Relaxed structures from a DFT study of interstitial O in a stack of amorphous Ta2O5 between TiN(001) electrodes with 5.2 more O per nm²

They can include metastable forms and reference structures, such as a clean host or a free molecule. Learned potentials proposed many of the starting structures, and made any amorphous part.

A periodic cell (N65O113Ta40Ti65), relaxed in r2SCAN:
283
Lattice="10.79 0 0 0 10.79 0 -1.1909 1.031 29.9205" pbc="T T T"
Ti 9.643 1.351 0.016
Ti 7.124 2.908 0.069
Ti 0.622 3.788 0.066
Ti 6.348 7.152 0.082
Ti 1.343 10.442 0.094
N 2.616 4.215 0.206
N 0.104 5.895 0.22
N 4.237 6.739 0.243
N 8.411 7.515 0.231
N 7.56 0.873 0.277
N 0.974 1.743 0.279
N 5.061 2.532 0.253
N 9.221 3.342 0.259
N 6.774 5.02 0.269
N 1.802 8.398 0.265
N 5.944 9.223 0.271
N 10.068 10.023 0.28
N 3.415 0.101 0.378
Ti 5.506 0.479 0.379
N 5.502 0.484 2.322
N 9.664 1.293 2.292
Ti 0.949 1.733 2.338
N 7.136 2.957 2.273
Ti 9.232 3.394 2.286
N 0.535 3.814 2.291
Ti 2.63 4.226 2.305
N 4.674 4.642 2.285
Ti 6.731 5.047 2.298
N 8.823 5.463 2.332
Ti 0.135 5.893 2.267
N 2.206 6.304 2.273
Ti 4.248 6.7 2.29
N 6.335 7.119 2.281
Ti 8.422 7.552 2.305
N 10.488 7.963 2.27
Ti 1.802 8.372 2.32
N 3.854 8.791 2.324
N 7.992 9.6 2.304
Ti 10.075 10.02 2.316
N 1.352 10.447 2.297
Ti 3.39 0.088 2.384
Ti 7.616 0.868 2.37
N 3.014 2.154 2.373
Ti 5.037 2.606 2.357
Ti 5.913 9.148 2.364
N 9.111 3.189 4.228
N 0.243 6.05 4.253
Ti 5.509 0.476 4.416
Ti 9.648 1.294 4.438
Ti 7.15 2.975 4.436
Ti 0.526 3.81 4.441
N 2.593 4.223 4.434
Ti 8.782 5.495 4.39
N 4.267 6.713 4.44
Ti 6.332 7.121 4.431
Ti 10.485 7.968 4.445
N 1.781 8.385 4.425
Ti 1.354 10.449 4.444
N 7.575 0.882 4.474
N 0.936 1.75 4.457
Ti 3.026 2.156 4.53
N 5.095 2.561 4.471
Ti 4.697 4.643 4.456
N 6.769 5.053 4.472
Ti 2.209 6.302 4.452
N 8.411 7.52 4.453
Ti 3.854 8.787 4.481
N 5.931 9.195 4.462
Ti 8.003 9.601 4.458
N 10.068 10.029 4.45
N 3.427 10.86 4.479
O 9.991 4.632 5.538
Ti 1.773 8.39 6.524
N 5.519 0.492 6.599
Ti 7.587 0.891 6.589
N 9.653 1.339 6.632
Ti 0.925 1.704 6.594
Ti 5.147 2.576 6.602
Ti 2.638 4.228 6.586
N 4.697 4.634 6.622
Ti 0.094 5.907 6.616
N 2.174 6.291 6.604
Ti 4.302 6.692 6.564
N 6.321 7.135 6.61
N 10.469 7.95 6.605
N 3.854 8.775 6.593
Ti 5.933 9.218 6.59
N 7.993 9.629 6.625
Ti 10.054 10.047 6.575
N 1.358 10.442 6.593
Ti 3.457 10.849 6.572
N 3.051 2.13 6.652
N 7.189 2.997 6.659
Ti 9.194 3.365 6.711
Ti 6.744 5.085 6.698
Ti 8.35 7.534 6.664
N 0.717 3.691 6.775
N 8.646 5.605 6.947
N 2.649 4.209 8.628
N 0.128 5.9 8.623
N 1.761 8.363 8.584
N 5.912 9.208 8.608
N 3.443 10.864 8.645
N 7.591 0.914 8.728
N 0.984 1.687 8.655
Ti 3.051 2.122 8.656
N 5.125 2.545 8.709
N 9.266 3.396 8.664
N 4.257 6.694 8.665
N 8.368 7.604 8.706
Ti 3.803 8.746 8.728
N 10.07 10.066 8.676
Ti 0.582 3.822 8.811
N 6.7 5.081 8.801
Ti 2.202 6.287 8.777
Ti -0.252 8.004 8.763
Ti 5.529 0.465 9.001
Ti 9.707 1.309 9.025
Ti 7.195 2.975 8.977
Ti 7.998 9.622 8.999
Ti 1.351 10.46 8.952
Ti 4.63 4.592 9.092
Ti 8.792 5.565 9.069
Ti 6.257 7.167 9.095
O 3.641 8.825 10.547
O 0.659 3.721 10.616
O -0.276 8.001 10.595
O 2.167 6.144 10.664
O 1.612 10.453 10.711
O 5.257 11.013 10.732
O 10.016 1.485 10.827
O 7.534 3.134 10.766
O 4.271 4.292 10.835
O 6.148 7.477 10.837
O 7.764 9.532 10.779
O 9.001 5.866 10.898
O 3.221 1.714 11.217
Ta 3.446 10.449 11.436
Ta 0.208 2.572 12.06
Ta 9.838 7.197 12.09
Ta 6.692 8.803 12.236
Ta 3.925 3.071 12.367
Ta 2.191 5.683 12.413
O 5.75 2.759 12.517
Ta 7.548 3.466 12.628
O 9.565 3.488 12.75
O 1.97 3.694 12.726
O 4.764 9.51 12.699
O 0.375 6.038 12.867
O 8.168 7.767 12.865
O 2.914 7.256 13.039
O -0.097 8.748 13.001
O 0.805 1.118 13.153
O 6.957 5.131 13.225
O 2.558 10.03 13.2
O 7.068 10.383 13.254
O 4.076 4.971 13.351
O 5.637 7.568 13.651
Ta 0.629 10.135 13.966
O 3.814 2.01 14.063
O 7.756 2.25 14.059
Ta 3.771 8.589 14.149
O 9.531 10.766 14.144
Ta 5.564 5.774 14.476
Ta 7.867 11.27 14.735
O 1.723 8.505 14.936
O 5.633 3.964 15.365
O 4.184 6.886 15.46
O 4.249 9.765 15.565
O 6.014 1.04 15.746
Ta 4.577 2.433 15.692
O 7.03 6.307 15.807
O 9.718 7.914 15.787
O 7.239 9.664 15.786
O 0.509 10.432 15.887
O 3.093 3.529 16.186
O 0.977 5.816 16.222
O 8.881 1.054 16.52
Ta 0.823 7.651 16.463
Ta 7.97 8.045 16.502
O 0.584 2.683 16.595
Ta 0.093 1.018 17.141
Ta 5.384 10.29 17.076
O 5.743 8.377 17.238
Ta 1.751 4.29 17.289
O 2.523 8.006 17.336
O 4.17 1.342 17.356
O 7.626 3.305 17.48
O 5.3 5.428 17.53
Ta 4.126 6.99 17.546
Ta 7.105 5.116 17.719
O 8.396 6.54 17.869
O 2.879 5.569 18.024
O 8.525 8.982 18.006
O 6.736 11.147 18.236
O 1.562 11.248 18.209
Ta 8.075 1.643 18.324
O 0.109 7.787 18.265
O 4.112 10.077 18.629
O 2.481 2.96 18.748
O 0.432 4.387 18.746
O 9.876 1.204 18.783
Ta 3.118 1.093 19.144
O 4.547 7.517 19.272
Ta 9.34 7.77 19.386
O 7.015 5.112 19.539
O 7.984 2.409 20.074
O 7.384 7.952 20.161
O 4.656 1.317 20.342
Ta 1.18 3.617 20.293
Ta 3.639 8.834 20.321
O 9.198 6.277 20.473
O 1.86 1.83 20.748
O 2.535 10.421 20.652
O 9.629 9.068 20.797
O 2.379 4.814 20.944
O 2.708 7.486 21.145
O 7.055 10.639 21.12
O -0.47 3.444 21.229
Ta 7.208 6.287 21.183
O 5.33 5.979 21.386
O 4.828 9.246 21.632
Ta 8.495 3.089 21.802
Ta 8.053 9.234 21.838
Ta 5.623 0.892 21.97
O 7.915 4.779 22.239
Ta 3.56 5.912 22.158
O 6.677 2.319 22.337
Ta 2.053 11.52 22.435
O 7.431 7.598 22.636
O 3.965 1.445 22.912
O 3.973 4.333 23.131
O 0.396 11.04 23.063
O 1.802 5.937 23.213
O 9.145 2.161 23.308
O 1.786 2.432 23.319
O 8.763 10.113 23.317
O 4.19 7.277 23.39
O 2.837 9.968 23.44
O 5.816 10.419 23.526
Ta 4.442 9.125 23.762
Ta 3.325 2.957 24.341
Ta 9.683 11.478 24.387
Ta 1.383 5.9 24.96
O 0.454 7.623 24.993
O 5.154 3.042 25.256
O 2.437 4.255 25.345
O -0.261 5.042 25.43
O 0.279 1.366 25.557
O 4.622 8.748 25.605
O 8.334 1.217 25.744
O 3.006 1.463 25.663
O 7.858 4.263 25.843
O 9.567 9.99 25.846
O 5.484 5.919 25.954
O 2.653 6.883 26.009
Ta 6.075 4.174 26.342
O 1.328 9.834 26.298
O 9.209 7.208 26.397
Ta -0.068 8.566 26.511
Ta 9.154 5.421 26.699
Ta 4.337 7.194 26.724
Ta 1.669 11.672 26.808
Ta 8.792 11.189 27.395
O 1.888 2.521 28.025
O 7.62 6.002 28.032
O 0.795 7.621 28.025
O 5.831 3.728 28.108
O 3.688 5.859 28.114
O 9.363 9.251 28.132
O 7.075 10.701 28.086
O -0.074 11.462 28.123
O 8.549 2.186 28.173
O -0.641 4.83 28.16
O 5.042 8.149 28.186
O 2.724 10.548 28.177
Ti 1.855 3.064 29.698
Ti 7.601 6.394 29.736
Ti 3.476 5.662 29.845
Ti 1.01 7.416 29.791
Ti 2.682 9.929 29.813
Ti 9.266 8.953 29.917
Ti 6.777 10.658 29.883

A periodic cell (N65O113Ta40Ti65), relaxed in r2SCAN:
283
Lattice="10.79 0 0 0 10.79 0 -1.1909 1.031 29.9205" pbc="T T T"
Ti 9.659 1.357 0.016
Ti 7.126 2.911 0.045
Ti 10.449 7.925 0.001
Ti 0.61 3.798 0.062
Ti 6.341 7.179 0.053
Ti 1.336 10.448 0.095
N 5.066 2.542 0.236
N 2.612 4.227 0.198
N 6.772 5.025 0.223
N 0.091 5.893 0.235
N 4.224 6.754 0.224
N 8.41 7.525 0.224
N 7.566 0.888 0.274
N 0.976 1.738 0.268
N 9.233 3.351 0.256
N 1.795 8.397 0.271
N 5.943 9.234 0.263
N 10.069 10.025 0.281
N 3.415 0.11 0.373
Ti 5.507 0.492 0.373
Ti 6.749 5.08 2.237
N 6.324 7.146 2.247
N 5.505 0.495 2.32
N 9.674 1.302 2.292
Ti 0.972 1.739 2.339
Ti 5.033 2.61 2.337
N 7.159 2.974 2.294
Ti 9.254 3.406 2.282
N 0.547 3.818 2.259
Ti 2.611 4.227 2.283
N 4.652 4.648 2.252
N 8.829 5.47 2.329
Ti 0.121 5.887 2.292
N 2.175 6.306 2.288
Ti 4.223 6.722 2.288
Ti 8.41 7.554 2.307
N 10.487 7.953 2.288
Ti 1.779 8.368 2.319
N 3.843 8.799 2.318
N 7.998 9.612 2.298
Ti 10.07 10.013 2.329
N 1.35 10.442 2.297
Ti 7.632 0.873 2.357
N 3.02 2.159 2.361
Ti 5.923 9.181 2.352
Ti 3.398 10.865 2.378
N 6.573 5.178 4.195
N 9.403 3.281 4.261
Ti 5.523 0.49 4.412
Ti 9.655 1.309 4.431
N 0.954 1.728 4.442
Ti 7.159 2.978 4.379
Ti 0.532 3.819 4.429
N 2.606 4.23 4.417
Ti 4.675 4.656 4.412
Ti 8.815 5.468 4.425
N 0.084 5.879 4.437
N 4.248 6.723 4.422
Ti 6.329 7.135 4.399
N 1.766 8.366 4.43
Ti 1.354 10.44 4.44
N 7.585 0.926 4.484
Ti 3.031 2.164 4.515
N 5.118 2.58 4.475
Ti 2.184 6.295 4.467
N 8.407 7.519 4.451
Ti 10.473 7.951 4.465
Ti 3.839 8.789 4.475
N 5.919 9.2 4.458
Ti 8.004 9.613 4.454
N 10.069 10.033 4.454
N 3.433 10.87 4.472
O 7.932 4.239 5.575
Ti 0.912 1.711 6.545
Ti 4.295 6.695 6.542
Ti 1.766 8.4 6.527
N 5.511 0.475 6.6
N 9.64 1.34 6.623
N 3.029 2.142 6.637
Ti 5.142 2.563 6.636
N 0.51 3.814 6.593
Ti 2.632 4.238 6.551
N 4.713 4.63 6.608
Ti 0.074 5.888 6.589
N 2.187 6.305 6.596
N 6.347 7.106 6.598
N 10.482 7.982 6.611
N 3.853 8.776 6.589
Ti 5.942 9.205 6.587
N 7.998 9.624 6.628
Ti 10.058 10.058 6.57
N 1.353 10.451 6.588
Ti 3.44 10.847 6.563
Ti 7.589 0.89 6.662
Ti 9.233 3.382 6.688
Ti 8.386 7.539 6.654
Ti 6.72 5.095 6.798
N 8.927 5.646 6.914
N 7.077 2.798 6.956
N 0.969 1.719 8.622
Ti 3.025 2.135 8.626
N 2.619 4.217 8.585
N 1.762 8.375 8.576
N 5.908 9.188 8.612
N 3.433 10.868 8.635
N 9.297 3.399 8.663
N 0.15 5.901 8.664
N 4.264 6.689 8.664
N 8.384 7.589 8.701
Ti 3.813 8.727 8.727
N 10.079 10.076 8.68
N 7.595 0.865 8.778
N 5.066 2.541 8.759
Ti 0.562 3.827 8.825
N 6.713 5.09 8.782
Ti 2.177 6.291 8.751
Ti -0.248 8.016 8.764
Ti 1.356 10.462 8.943
Ti 5.495 0.44 9.016
Ti 9.724 1.324 9.045
Ti 7.161 2.932 8.971
Ti 8.006 9.622 9.019
Ti 4.58 4.597 9.11
Ti 8.894 5.571 9.07
Ti 6.27 7.167 9.107
O 3.634 8.82 10.543
O 0.668 3.73 10.604
O 2.177 6.17 10.644
O -0.279 8.02 10.6
O 1.612 10.454 10.702
O 5.245 11.001 10.748
O 10.056 1.497 10.836
O 7.585 3.141 10.79
O 6.151 7.453 10.848
O 7.766 9.509 10.794
O 4.206 4.312 10.851
O 9.037 5.853 10.901
O 3.213 1.695 11.265
Ta 3.44 10.436 11.451
Ta 0.242 2.581 12.088
Ta 9.862 7.194 12.093
Ta 6.7 8.78 12.255
Ta 3.934 3.055 12.393
Ta 2.225 5.681 12.383
O 5.757 2.778 12.503
Ta 7.576 3.468 12.623
O 1.966 3.692 12.729
O 4.763 9.487 12.704
O 9.599 3.487 12.783
O 0.413 6.039 12.851
O 8.186 7.747 12.871
O 2.938 7.248 13.03
O -0.081 8.739 13.013
O 0.801 1.116 13.176
O 6.965 5.134 13.23
O 2.559 10.025 13.213
O 7.072 10.354 13.271
O 4.087 4.958 13.369
O 5.653 7.558 13.669
O 7.762 2.221 14.036
Ta 0.636 10.124 13.984
O 3.825 2.003 14.082
Ta 3.777 8.575 14.163
O 9.538 10.746 14.158
Ta 5.581 5.759 14.481
Ta 7.875 11.259 14.744
O 1.737 8.49 14.941
O 5.654 3.955 15.38
O 4.192 6.881 15.468
O 4.259 9.761 15.572
Ta 4.592 2.429 15.71
O 6.026 1.035 15.755
O 7.04 6.296 15.822
O 9.722 7.906 15.796
O 7.241 9.656 15.801
O 0.513 10.402 15.907
O 3.106 3.527 16.194
O 0.977 5.812 16.232
O 8.888 1.047 16.525
Ta 0.827 7.647 16.472
Ta 7.976 8.037 16.513
O 0.598 2.667 16.594
Ta 0.1 1.005 17.148
Ta 5.395 10.279 17.082
O 5.75 8.367 17.247
Ta 1.754 4.282 17.29
O 2.528 8 17.346
O 4.182 1.339 17.367
O 7.635 3.3 17.488
O 5.304 5.416 17.541
Ta 4.13 6.978 17.549
Ta 7.111 5.11 17.727
O 8.401 6.536 17.882
O 2.88 5.56 18.029
O 8.534 8.979 18.014
O 6.744 11.142 18.244
O 1.569 11.239 18.214
Ta 8.082 1.638 18.331
O 0.115 7.781 18.276
O 4.119 10.071 18.634
O 2.484 2.952 18.749
O 0.431 4.374 18.743
O 9.884 1.201 18.789
Ta 3.124 1.09 19.15
O 4.552 7.508 19.275
Ta 9.346 7.767 19.396
O 7.022 5.107 19.548
O 7.989 2.405 20.081
O 7.387 7.95 20.165
O 4.66 1.319 20.345
Ta 1.18 3.61 20.293
Ta 3.642 8.828 20.319
O 9.201 6.277 20.486
O 1.86 1.824 20.75
O 2.544 10.418 20.659
O 9.627 9.069 20.805
O 2.381 4.809 20.937
O 2.706 7.482 21.138
O 7.053 10.642 21.12
O -0.468 3.446 21.232
Ta 7.209 6.286 21.189
O 5.331 5.974 21.387
O 4.833 9.229 21.63
Ta 8.498 3.092 21.806
Ta 8.046 9.236 21.84
Ta 5.626 0.899 21.975
O 7.918 4.781 22.248
Ta 3.559 5.908 22.152
O 6.679 2.326 22.342
Ta 2.053 11.515 22.438
O 7.422 7.601 22.64
O 3.963 1.445 22.911
O 3.968 4.33 23.126
O 0.396 11.035 23.065
O 1.795 5.933 23.201
O 9.147 2.162 23.309
O 1.782 2.429 23.32
O 8.758 10.114 23.318
O 4.184 7.269 23.389
O 2.84 9.963 23.439
O 5.816 10.418 23.519
Ta 4.445 9.118 23.753
Ta 3.319 2.958 24.341
Ta 9.681 11.477 24.387
Ta 1.382 5.905 24.949
O 0.45 7.625 24.985
O 5.154 3.038 25.245
O 2.438 4.262 25.343
O -0.26 5.043 25.417
O 0.277 1.365 25.557
O 4.633 8.747 25.594
O 8.332 1.218 25.743
O 3.004 1.465 25.663
O 7.863 4.26 25.828
O 9.563 9.989 25.847
O 5.483 5.914 25.939
O 2.654 6.896 25.989
Ta 6.08 4.172 26.324
O 1.325 9.831 26.293
O 9.207 7.208 26.385
Ta -0.073 8.565 26.507
Ta 9.157 5.42 26.688
Ta 4.337 7.19 26.709
Ta 1.667 11.669 26.807
Ta 8.792 11.191 27.395
O 1.883 2.521 28.019
O 7.624 6.003 28.019
O 0.783 7.618 28.023
O 5.84 3.731 28.093
O 3.68 5.87 28.097
O 9.36 9.248 28.135
O 7.075 10.709 28.085
O -0.073 11.457 28.122
O 8.554 2.189 28.171
O -0.638 4.837 28.151
O 5.04 8.162 28.164
O 2.716 10.546 28.177
Ti 1.849 3.064 29.692
Ti 7.609 6.403 29.72
Ti 3.468 5.674 29.832
Ti 1.001 7.417 29.788
Ti 2.674 9.93 29.814
Ti 6.787 10.668 29.885

A periodic cell (N65O113Ta40Ti65), relaxed in r2SCAN:
283
Lattice="10.79 0 0 0 10.79 0 -1.1909 1.031 29.9205" pbc="T T T"
Ti 9.655 1.353 0.025
Ti 6.357 7.128 0.046
Ti 7.143 2.921 0.073
Ti 0.611 3.796 0.085
Ti 1.34 10.448 0.097
N 5.068 2.538 0.249
N 2.621 4.223 0.206
N 0.114 5.883 0.229
N 4.244 6.736 0.244
N 8.418 7.51 0.2
N 5.947 9.234 0.249
N 7.575 0.875 0.28
N 0.977 1.732 0.282
N 9.235 3.345 0.289
N 6.774 5.025 0.267
N 1.802 8.39 0.268
N 10.067 10.023 0.283
N 3.415 0.105 0.366
Ti 5.505 0.502 0.36
N 5.501 0.504 2.294
N 9.67 1.314 2.315
Ti 0.951 1.744 2.344
N 7.164 2.967 2.289
Ti 9.244 3.386 2.328
N 0.544 3.804 2.28
Ti 2.625 4.214 2.308
N 4.675 4.639 2.288
Ti 6.773 5.031 2.302
N 8.844 5.431 2.281
Ti 0.131 5.871 2.303
N 2.196 6.286 2.291
Ti 4.23 6.699 2.282
N 6.34 7.113 2.291
Ti 8.44 7.506 2.263
N 10.509 7.944 2.263
Ti 1.798 8.355 2.302
N 3.836 8.781 2.3
Ti 5.905 9.148 2.316
N 8.003 9.609 2.326
Ti 10.089 10.016 2.324
N 1.345 10.445 2.297
Ti 3.38 0.09 2.375
Ti 7.616 0.919 2.364
N 3.015 2.16 2.368
Ti 5.055 2.619 2.355
N 8.591 7.4 4.216
N 5.741 9.325 4.262
Ti 5.514 0.513 4.4
Ti 0.534 3.807 4.441
N 2.61 4.228 4.428
Ti 8.837 5.444 4.421
N 0.127 5.865 4.419
N 4.285 6.709 4.448
Ti 6.335 7.104 4.407
Ti 10.502 7.935 4.446
N 1.772 8.365 4.426
Ti 8.02 9.621 4.416
Ti 1.341 10.438 4.441
N 7.596 0.882 4.486
Ti 9.655 1.321 4.459
N 0.941 1.723 4.452
Ti 3.017 2.161 4.521
N 5.094 2.571 4.468
Ti 7.17 2.987 4.454
N 9.249 3.389 4.458
Ti 4.683 4.633 4.451
N 6.752 5.066 4.468
Ti 2.193 6.288 4.468
Ti 3.831 8.779 4.464
N 10.051 10.024 4.46
N 3.415 10.869 4.465
O 7.189 8.357 5.551
Ti 0.085 5.865 6.534
Ti 1.761 8.381 6.538
N 5.531 0.478 6.593
Ti 7.621 0.919 6.646
N 9.665 1.344 6.636
Ti 0.919 1.72 6.56
N 3.027 2.142 6.634
Ti 5.142 2.567 6.599
Ti 9.224 3.407 6.604
N 0.527 3.805 6.59
Ti 2.615 4.221 6.551
N 4.681 4.611 6.617
N 8.806 5.476 6.592
N 2.186 6.285 6.605
Ti 4.305 6.66 6.606
N 10.45 7.956 6.607
N 3.87 8.769 6.595
Ti 10.058 10.068 6.607
N 1.357 10.446 6.596
Ti 3.424 10.855 6.559
N 7.177 2.984 6.665
Ti 6.745 5.046 6.678
Ti 8.401 7.468 6.722
Ti 5.926 9.25 6.671
N 6.229 6.935 6.896
N 8.106 9.813 6.891
N 0.976 1.722 8.622
Ti 3.014 2.12 8.626
N 9.272 3.436 8.646
N 2.606 4.201 8.586
N 0.094 5.877 8.624
N 1.756 8.358 8.582
N 5.891 9.226 8.616
N 3.438 10.875 8.642
N 5.105 2.545 8.696
N 4.218 6.659 8.707
N 8.411 7.507 8.681
N 10.109 10.079 8.721
N 7.605 0.95 8.773
Ti 0.533 3.846 8.799
N 6.742 5.038 8.803
Ti 2.193 6.275 8.764
Ti -0.243 7.961 8.751
Ti 3.797 8.745 8.75
Ti 5.51 0.48 9.017
Ti 9.724 1.348 9.026
Ti 7.226 3.002 8.971
Ti 6.252 7.079 9.041
Ti 8.052 9.689 8.982
Ti 1.338 10.456 8.956
Ti 4.602 4.563 9.079
Ti 8.863 5.522 9.186
O 0.637 3.741 10.585
O -0.298 7.973 10.592
O 3.627 8.832 10.556
O 2.144 6.14 10.659
O 1.608 10.457 10.714
O 5.244 11.029 10.745
O 10.039 1.504 10.828
O 7.554 3.14 10.771
O 4.24 4.282 10.822
O 6.147 7.48 10.818
O 7.77 9.524 10.783
O 9.012 5.809 10.942
O 3.201 1.713 11.244
Ta 3.438 10.46 11.452
Ta 0.225 2.591 12.062
Ta 9.865 7.234 12.133
Ta 6.688 8.775 12.187
Ta 3.927 3.075 12.373
Ta 2.196 5.692 12.408
O 5.751 2.772 12.505
Ta 7.558 3.47 12.627
O 1.957 3.7 12.709
O 4.766 9.504 12.693
O 9.58 3.493 12.757
O 0.382 6.04 12.886
O 8.166 7.754 12.86
O 2.909 7.271 13.03
O -0.081 8.746 13.004
O 0.798 1.135 13.168
O 6.956 5.132 13.228
O 2.561 10.045 13.213
O 7.059 10.38 13.244
O 4.067 4.973 13.346
O 5.628 7.558 13.648
O 7.761 2.243 14.048
Ta 0.631 10.16 13.981
O 3.812 2.016 14.066
Ta 3.78 8.587 14.148
O 9.531 10.742 14.146
Ta 5.567 5.778 14.477
Ta 7.848 11.25 14.704
O 1.717 8.51 14.938
O 5.634 3.962 15.361
O 4.179 6.888 15.46
O 4.253 9.766 15.564
O 6.017 1.039 15.742
Ta 4.58 2.434 15.695
O 7.03 6.311 15.802
O 9.724 7.922 15.785
O 7.239 9.662 15.789
O 0.537 10.468 15.883
O 3.099 3.53 16.194
O 0.984 5.814 16.218
O 8.891 1.055 16.522
Ta 0.829 7.646 16.462
Ta 7.976 8.047 16.502
O 0.581 2.705 16.596
Ta 0.088 1.041 17.142
Ta 5.385 10.291 17.077
O 5.744 8.377 17.24
Ta 1.758 4.295 17.297
O 2.525 8.011 17.338
O 4.175 1.342 17.358
O 7.62 3.306 17.474
O 5.299 5.432 17.521
Ta 4.129 6.997 17.547
Ta 7.103 5.118 17.715
O 8.398 6.538 17.865
O 2.883 5.576 18.032
O 8.529 8.981 18.008
O 6.739 11.144 18.234
O 1.557 11.257 18.211
Ta 8.076 1.644 18.314
O 0.11 7.78 18.265
O 4.109 10.076 18.628
O 9.879 1.225 18.789
O 2.482 2.961 18.751
O 0.437 4.395 18.752
Ta 3.115 1.091 19.145
O 4.549 7.52 19.275
Ta 9.343 7.765 19.386
O 7.009 5.114 19.534
O 7.98 2.41 20.068
O 7.387 7.949 20.16
O 4.654 1.309 20.345
Ta 1.181 3.617 20.297
Ta 3.637 8.835 20.323
O 9.198 6.271 20.471
O 2.53 10.418 20.651
O 1.864 1.83 20.751
O 9.633 9.062 20.798
O 2.383 4.811 20.947
O 2.71 7.485 21.148
O 7.058 10.632 21.123
O -0.47 3.44 21.23
Ta 7.207 6.283 21.182
O 5.329 5.977 21.387
O 4.824 9.256 21.634
Ta 8.493 3.082 21.796
Ta 8.056 9.228 21.838
Ta 5.622 0.884 21.971
O 7.912 4.772 22.233
Ta 3.561 5.91 22.162
O 6.677 2.311 22.336
Ta 2.055 11.52 22.436
O 7.432 7.592 22.635
O 3.967 1.442 22.915
O 3.977 4.333 23.137
O 0.397 11.039 23.062
O 1.797 5.929 23.211
O 9.143 2.152 23.302
O 1.788 2.431 23.321
O 8.766 10.105 23.318
O 4.191 7.276 23.391
O 2.834 9.966 23.442
O 5.815 10.414 23.532
Ta 4.439 9.124 23.766
Ta 3.329 2.954 24.344
Ta 9.684 11.474 24.383
Ta 1.375 5.89 24.957
O 0.453 7.617 24.993
O 5.155 3.037 25.266
O 2.436 4.251 25.346
O -0.265 5.035 25.433
O 0.28 1.363 25.554
O 4.614 8.745 25.608
O 8.34 1.222 25.744
O 3.008 1.46 25.664
O 9.565 9.987 25.845
O 7.863 4.253 25.85
O 5.487 5.912 25.948
O 2.651 6.872 26.003
Ta 6.082 4.169 26.347
O 1.325 9.832 26.297
O 9.215 7.2 26.409
Ta -0.07 8.563 26.51
Ta 9.156 5.412 26.716
Ta 4.332 7.179 26.714
Ta 1.668 11.671 26.806
Ta 8.799 11.196 27.393
O 1.885 2.525 28.021
O 7.631 5.986 28.044
O 0.797 7.614 28.025
O 5.842 3.73 28.117
O 3.695 5.863 28.115
O 9.37 9.254 28.131
O 7.078 10.709 28.08
O -0.072 11.464 28.123
O 8.553 2.191 28.18
O -0.633 4.819 28.17
O 5.047 8.154 28.169
O 2.721 10.545 28.171
Ti 1.847 3.067 29.695
Ti 3.481 5.657 29.85
Ti 7.624 6.386 29.754
Ti 1.006 7.391 29.786
Ti 2.68 9.93 29.807
Ti 9.276 8.941 29.912
Ti 6.787 10.67 29.873
